Relaxed structures from a DFT study of SiBr4 adsorbed on Si-terminated TaSi2(10-12)

They can include metastable forms and reference structures, such as a clean host or a free molecule. Learned potentials proposed many of the starting structures, and made any amorphous part.

A slab (Br4Si61Ta27), relaxed in rev-vdW-DF2 with the first 45 atoms held:
92
Lattice="14.3049 0 0 -4.6427 10.6756 0 0 0 27.5" pbc="T T F"
Si 10.787 1.638 6
Si 6.519 2.264 6.038
Si -0.298 5.197 6
Si 9.74 5.822 6.038
Si 2.923 8.755 6
Si -1.344 9.381 6.038
Si 13.721 0.529 6.488
Si 2.636 4.087 6.488
Si 5.857 7.646 6.488
Ta 8.317 0.564 6.88
Si 4.068 1.101 6.86
Ta 11.538 4.123 6.88
Si 7.289 4.66 6.86
Ta 0.454 7.681 6.88
Si 10.509 8.218 6.86
Ta 0.257 3.004 7.31
Ta 3.478 6.563 7.31
Ta 6.698 10.121 7.31
Ta 1.67 0.107 7.74
Ta 4.891 3.665 7.74
Ta 8.112 7.224 7.74
Si 9.069 3.049 7.759
Si -2.015 6.607 7.759
Si 1.205 10.166 7.759
Si 12.182 1.921 8.132
Si 1.098 5.48 8.132
Si 4.319 9.038 8.132
Si 6.761 2.045 8.581
Si 2.493 2.671 8.62
Si 9.981 5.604 8.581
Si 5.714 6.229 8.62
Si -1.103 9.162 8.581
Si 8.935 9.788 8.62
Si 9.695 0.936 9.069
Si -1.389 4.494 9.069
Si 1.831 8.053 9.069
Si 0.042 1.508 9.442
Si 3.263 5.067 9.442
Si 6.483 8.625 9.442
Ta 4.291 0.971 9.461
Ta 7.512 4.53 9.461
Ta 10.733 8.088 9.461
Ta 10.536 3.411 9.891
Ta -0.548 6.97 9.891
Ta 2.672 10.528 9.891
Ta 11.949 0.514 10.299
Si 5.046 3.441 10.313
Ta 0.865 4.073 10.302
Si 8.269 6.999 10.312
Ta 4.084 7.632 10.302
Si -2.817 10.559 10.313
Si 8.178 2.326 10.698
Si 11.399 5.885 10.698
Si 0.316 9.443 10.698
Si 12.777 3.083 11.176
Si 5.919 6.014 11.249
Si 1.693 6.643 11.175
Si 4.913 10.2 11.173
Si 2.701 2.459 11.261
Si 9.143 9.576 11.259
Si 5.65 1.36 11.714
Si 8.868 4.919 11.717
Si -2.215 8.477 11.713
Ta 0.286 1.409 12.024
Ta 3.509 4.969 12.023
Ta 6.728 8.527 12.018
Si 10.401 1.927 12.21
Si -0.681 5.484 12.21
Si 2.54 9.043 12.209
Ta 3.324 0.23 12.388
Ta 6.544 3.789 12.389
Ta 9.765 7.348 12.388
Ta 7.915 0.914 12.841
Ta 11.134 4.472 12.841
Ta 0.05 8.032 12.84
Si 12.204 0.26 12.939
Si 1.126 3.821 12.944
Si 4.352 7.385 12.941
Si 4.157 2.668 13.24
Si 7.355 6.231 13.23
Si -3.707 9.786 13.239
Si 12.754 2.633 13.578
Si 8.866 3.315 13.625
Si 1.678 6.201 13.576
Si -2.216 6.871 13.618
Si 4.912 9.766 13.578
Si 1.005 10.431 13.621
Br 9.308 6.821 16.53
Br 8.377 10.318 16.544
Br 5.821 7.766 16.629
Si 7.863 8.303 17.31
Br 7.918 8.322 19.517

A slab (Br4Si61Ta27), relaxed in rev-vdW-DF2 with the first 45 atoms held:
92
Lattice="14.3049 0 0 -4.6427 10.6756 0 0 0 27.5" pbc="T T F"
Si 10.787 1.638 6
Si 6.519 2.264 6.038
Si -0.298 5.197 6
Si 9.74 5.822 6.038
Si 2.923 8.755 6
Si -1.344 9.381 6.038
Si 13.721 0.529 6.488
Si 2.636 4.087 6.488
Si 5.857 7.646 6.488
Ta 8.317 0.564 6.88
Si 4.068 1.101 6.86
Ta 11.538 4.123 6.88
Si 7.289 4.66 6.86
Ta 0.454 7.681 6.88
Si 10.509 8.218 6.86
Ta 0.257 3.004 7.31
Ta 3.478 6.563 7.31
Ta 6.698 10.121 7.31
Ta 1.67 0.107 7.74
Ta 4.891 3.665 7.74
Ta 8.112 7.224 7.74
Si 9.069 3.049 7.759
Si -2.015 6.607 7.759
Si 1.205 10.166 7.759
Si 12.182 1.921 8.132
Si 1.098 5.48 8.132
Si 4.319 9.038 8.132
Si 6.761 2.045 8.581
Si 2.493 2.671 8.62
Si 9.981 5.604 8.581
Si 5.714 6.229 8.62
Si -1.103 9.162 8.581
Si 8.935 9.788 8.62
Si 9.695 0.936 9.069
Si -1.389 4.494 9.069
Si 1.831 8.053 9.069
Si 0.042 1.508 9.442
Si 3.263 5.067 9.442
Si 6.483 8.625 9.442
Ta 4.291 0.971 9.461
Ta 7.512 4.53 9.461
Ta 10.733 8.088 9.461
Ta 10.536 3.411 9.891
Ta -0.548 6.97 9.891
Ta 2.672 10.528 9.891
Ta 11.95 0.515 10.302
Si 5.046 3.442 10.312
Ta 0.865 4.072 10.302
Si 8.268 6.999 10.312
Ta 4.086 7.632 10.299
Si -2.817 10.559 10.312
Si 8.179 2.325 10.697
Si 11.4 5.884 10.698
Si 0.315 9.442 10.697
Si 12.777 3.084 11.175
Si 1.692 6.642 11.172
Si 4.914 10.198 11.168
Si 2.702 2.46 11.262
Si 5.92 6.019 11.263
Si 9.143 9.576 11.259
Si 5.648 1.36 11.715
Si 8.871 4.917 11.711
Si -2.215 8.477 11.715
Ta 0.288 1.411 12.023
Ta 3.508 4.97 12.02
Ta 6.729 8.527 12.022
Si 10.403 1.927 12.211
Si -0.68 5.485 12.211
Si 2.539 9.043 12.212
Ta 3.324 0.23 12.388
Ta 6.546 3.788 12.385
Ta 9.766 7.347 12.387
Ta 7.914 0.916 12.839
Ta 11.134 4.473 12.841
Ta 0.05 8.032 12.84
Si 12.208 0.265 12.945
Si 1.126 3.827 12.944
Si 4.341 7.39 12.938
Si 4.158 2.671 13.242
Si 7.384 6.225 13.237
Si -3.71 9.785 13.241
Si 12.762 2.644 13.578
Si 8.864 3.316 13.623
Si 1.691 6.211 13.575
Si -2.217 6.873 13.622
Si 4.918 9.78 13.572
Si 1.003 10.433 13.623
Br 4.818 5.445 16.373
Br 6.547 8.602 16.597
Br 2.937 8.509 16.694
Si 4.783 7.453 17.304
Br 4.859 7.271 19.503

A slab (Br4Si61Ta27), relaxed in rev-vdW-DF2 with the first 45 atoms held:
92
Lattice="14.3049 0 0 -4.6427 10.6756 0 0 0 27.5" pbc="T T F"
Si 10.787 1.638 6
Si 6.519 2.264 6.038
Si -0.298 5.197 6
Si 9.74 5.822 6.038
Si 2.923 8.755 6
Si -1.344 9.381 6.038
Si 13.721 0.529 6.488
Si 2.636 4.087 6.488
Si 5.857 7.646 6.488
Ta 8.317 0.564 6.88
Si 4.068 1.101 6.86
Ta 11.538 4.123 6.88
Si 7.289 4.66 6.86
Ta 0.454 7.681 6.88
Si 10.509 8.218 6.86
Ta 0.257 3.004 7.31
Ta 3.478 6.563 7.31
Ta 6.698 10.121 7.31
Ta 1.67 0.107 7.74
Ta 4.891 3.665 7.74
Ta 8.112 7.224 7.74
Si 9.069 3.049 7.759
Si -2.015 6.607 7.759
Si 1.205 10.166 7.759
Si 12.182 1.921 8.132
Si 1.098 5.48 8.132
Si 4.319 9.038 8.132
Si 6.761 2.045 8.581
Si 2.493 2.671 8.62
Si 9.981 5.604 8.581
Si 5.714 6.229 8.62
Si -1.103 9.162 8.581
Si 8.935 9.788 8.62
Si 9.695 0.936 9.069
Si -1.389 4.494 9.069
Si 1.831 8.053 9.069
Si 0.042 1.508 9.442
Si 3.263 5.067 9.442
Si 6.483 8.625 9.442
Ta 4.291 0.971 9.461
Ta 7.512 4.53 9.461
Ta 10.733 8.088 9.461
Ta 10.536 3.411 9.891
Ta -0.548 6.97 9.891
Ta 2.672 10.528 9.891
Ta 11.949 0.515 10.299
Si 5.046 3.441 10.313
Ta 0.865 4.073 10.302
Si 8.269 6.999 10.312
Ta 4.084 7.632 10.301
Si -2.817 10.559 10.313
Si 8.178 2.326 10.698
Si 11.399 5.885 10.698
Si 0.316 9.443 10.698
Si 12.777 3.083 11.176
Si 5.919 6.014 11.249
Si 1.693 6.643 11.175
Si 4.913 10.2 11.173
Si 2.701 2.459 11.261
Si 9.142 9.576 11.259
Si 5.65 1.359 11.714
Si 8.868 4.918 11.717
Si -2.215 8.477 11.713
Ta 0.286 1.409 12.024
Ta 3.508 4.969 12.023
Ta 6.728 8.527 12.018
Si 10.401 1.927 12.21
Si -0.681 5.484 12.21
Si 2.54 9.043 12.21
Ta 3.324 0.23 12.389
Ta 6.544 3.789 12.389
Ta 9.765 7.348 12.388
Ta 7.915 0.914 12.841
Ta 11.134 4.472 12.841
Ta 0.049 8.032 12.84
Si 12.204 0.26 12.939
Si 1.126 3.821 12.944
Si 4.352 7.385 12.941
Si 4.157 2.668 13.24
Si 7.355 6.231 13.23
Si -3.708 9.786 13.24
Si 12.754 2.634 13.578
Si 8.866 3.315 13.625
Si 1.678 6.202 13.576
Si -2.216 6.871 13.618
Si 4.912 9.766 13.578
Si 1.005 10.431 13.621
Br 9.289 6.803 16.534
Br 8.282 10.278 16.548
Br 5.782 7.671 16.627
Si 7.81 8.252 17.312
Br 7.861 8.27 19.52

A slab (Br4Si61Ta27), relaxed in rev-vdW-DF2 with the first 45 atoms held:
92
Lattice="14.3049 0 0 -4.6427 10.6756 0 0 0 27.5" pbc="T T F"
Si 10.787 1.638 6
Si 6.519 2.264 6.038
Si -0.298 5.197 6
Si 9.74 5.822 6.038
Si 2.923 8.755 6
Si -1.344 9.381 6.038
Si 13.721 0.529 6.488
Si 2.636 4.087 6.488
Si 5.857 7.646 6.488
Ta 8.317 0.564 6.88
Si 4.068 1.101 6.86
Ta 11.538 4.123 6.88
Si 7.289 4.66 6.86
Ta 0.454 7.681 6.88
Si 10.509 8.218 6.86
Ta 0.257 3.004 7.31
Ta 3.478 6.563 7.31
Ta 6.698 10.121 7.31
Ta 1.67 0.107 7.74
Ta 4.891 3.665 7.74
Ta 8.112 7.224 7.74
Si 9.069 3.049 7.759
Si -2.015 6.607 7.759
Si 1.205 10.166 7.759
Si 12.182 1.921 8.132
Si 1.098 5.48 8.132
Si 4.319 9.038 8.132
Si 6.761 2.045 8.581
Si 2.493 2.671 8.62
Si 9.981 5.604 8.581
Si 5.714 6.229 8.62
Si -1.103 9.162 8.581
Si 8.935 9.788 8.62
Si 9.695 0.936 9.069
Si -1.389 4.494 9.069
Si 1.831 8.053 9.069
Si 0.042 1.508 9.442
Si 3.263 5.067 9.442
Si 6.483 8.625 9.442
Ta 4.291 0.971 9.461
Ta 7.512 4.53 9.461
Ta 10.733 8.088 9.461
Ta 10.536 3.411 9.891
Ta -0.548 6.97 9.891
Ta 2.672 10.528 9.891
Ta 11.95 0.515 10.302
Si 5.046 3.442 10.312
Ta 0.865 4.072 10.302
Si 8.268 7 10.312
Ta 4.086 7.632 10.3
Si -2.817 10.56 10.312
Si 8.178 2.325 10.697
Si 11.4 5.884 10.698
Si 0.315 9.442 10.697
Si 12.777 3.084 11.175
Si 1.692 6.642 11.172
Si 4.914 10.198 11.168
Si 2.702 2.46 11.262
Si 5.92 6.019 11.262
Si 9.143 9.576 11.259
Si 5.648 1.361 11.715
Si 8.871 4.917 11.711
Si -2.215 8.477 11.715
Ta 0.288 1.411 12.023
Ta 3.508 4.97 12.02
Ta 6.729 8.527 12.022
Si 10.403 1.927 12.211
Si -0.68 5.485 12.212
Si 2.539 9.044 12.212
Ta 3.324 0.23 12.388
Ta 6.546 3.788 12.385
Ta 9.766 7.347 12.387
Ta 7.915 0.916 12.838
Ta 11.134 4.473 12.841
Ta 0.05 8.032 12.84
Si 12.209 0.265 12.945
Si 1.127 3.827 12.944
Si 4.341 7.39 12.939
Si 4.159 2.671 13.242
Si 7.384 6.225 13.236
Si -3.71 9.785 13.241
Si 12.763 2.644 13.578
Si 8.864 3.315 13.623
Si 1.692 6.213 13.575
Si -2.217 6.873 13.622
Si 4.918 9.78 13.571
Si 1.003 10.433 13.623
Br 4.834 5.468 16.376
Br 6.542 8.636 16.596
Br 2.933 8.519 16.697
Si 4.787 7.476 17.306
Br 4.867 7.297 19.505

A slab (Br4Si61Ta27), relaxed in rev-vdW-DF2 with the first 45 atoms held:
92
Lattice="14.3049 0 0 -4.6427 10.6756 0 0 0 27.5" pbc="T T F"
Si 10.787 1.638 6
Si 6.519 2.264 6.038
Si -0.298 5.197 6
Si 9.74 5.822 6.038
Si 2.923 8.755 6
Si -1.344 9.381 6.038
Si 13.721 0.529 6.488
Si 2.636 4.087 6.488
Si 5.857 7.646 6.488
Ta 8.317 0.564 6.88
Si 4.068 1.101 6.86
Ta 11.538 4.123 6.88
Si 7.289 4.66 6.86
Ta 0.454 7.681 6.88
Si 10.509 8.218 6.86
Ta 0.257 3.004 7.31
Ta 3.478 6.563 7.31
Ta 6.698 10.121 7.31
Ta 1.67 0.107 7.74
Ta 4.891 3.665 7.74
Ta 8.112 7.224 7.74
Si 9.069 3.049 7.759
Si -2.015 6.607 7.759
Si 1.205 10.166 7.759
Si 12.182 1.921 8.132
Si 1.098 5.48 8.132
Si 4.319 9.038 8.132
Si 6.761 2.045 8.581
Si 2.493 2.671 8.62
Si 9.981 5.604 8.581
Si 5.714 6.229 8.62
Si -1.103 9.162 8.581
Si 8.935 9.788 8.62
Si 9.695 0.936 9.069
Si -1.389 4.494 9.069
Si 1.831 8.053 9.069
Si 0.042 1.508 9.442
Si 3.263 5.067 9.442
Si 6.483 8.625 9.442
Ta 4.291 0.971 9.461
Ta 7.512 4.53 9.461
Ta 10.733 8.088 9.461
Ta 10.536 3.411 9.891
Ta -0.548 6.97 9.891
Ta 2.672 10.528 9.891
Ta 11.949 0.514 10.302
Si 5.048 3.441 10.312
Ta 0.864 4.074 10.301
Si 8.267 7 10.313
Ta 4.085 7.632 10.299
Si -2.818 10.558 10.313
Si 8.178 2.326 10.698
Si 11.4 5.884 10.698
Si 0.315 9.443 10.698
Si 2.699 2.456 11.249
Si 12.777 3.084 11.175
Si 1.692 6.641 11.173
Si 4.913 10.2 11.176
Si 5.922 6.018 11.259
Si 9.143 9.576 11.261
Si 5.648 1.36 11.717
Si 8.869 4.919 11.713
Si -2.214 8.477 11.714
Ta 0.288 1.411 12.023
Ta 3.507 4.968 12.018
Ta 6.728 8.526 12.024
Si 10.403 1.925 12.21
Si -0.681 5.484 12.209
Si 2.538 9.044 12.21
Ta 3.324 0.231 12.389
Ta 6.544 3.79 12.388
Ta 9.766 7.347 12.388
Ta 7.913 0.914 12.841
Ta 11.134 4.473 12.84
Ta 0.051 8.031 12.841
Si 12.21 0.263 12.944
Si 1.132 3.827 12.941
Si 4.341 7.377 12.939
Si 4.135 2.673 13.231
Si 7.377 6.227 13.239
Si -3.707 9.785 13.24
Si 12.762 2.642 13.576
Si 8.868 3.313 13.618
Si 1.691 6.207 13.578
Si -2.216 6.872 13.621
Si 4.891 9.751 13.578
Si 1.003 10.432 13.624
Br 6.084 3.281 16.535
Br 5.108 6.766 16.548
Br 2.585 4.182 16.628
Si 4.618 4.744 17.313
Br 4.669 4.764 19.52
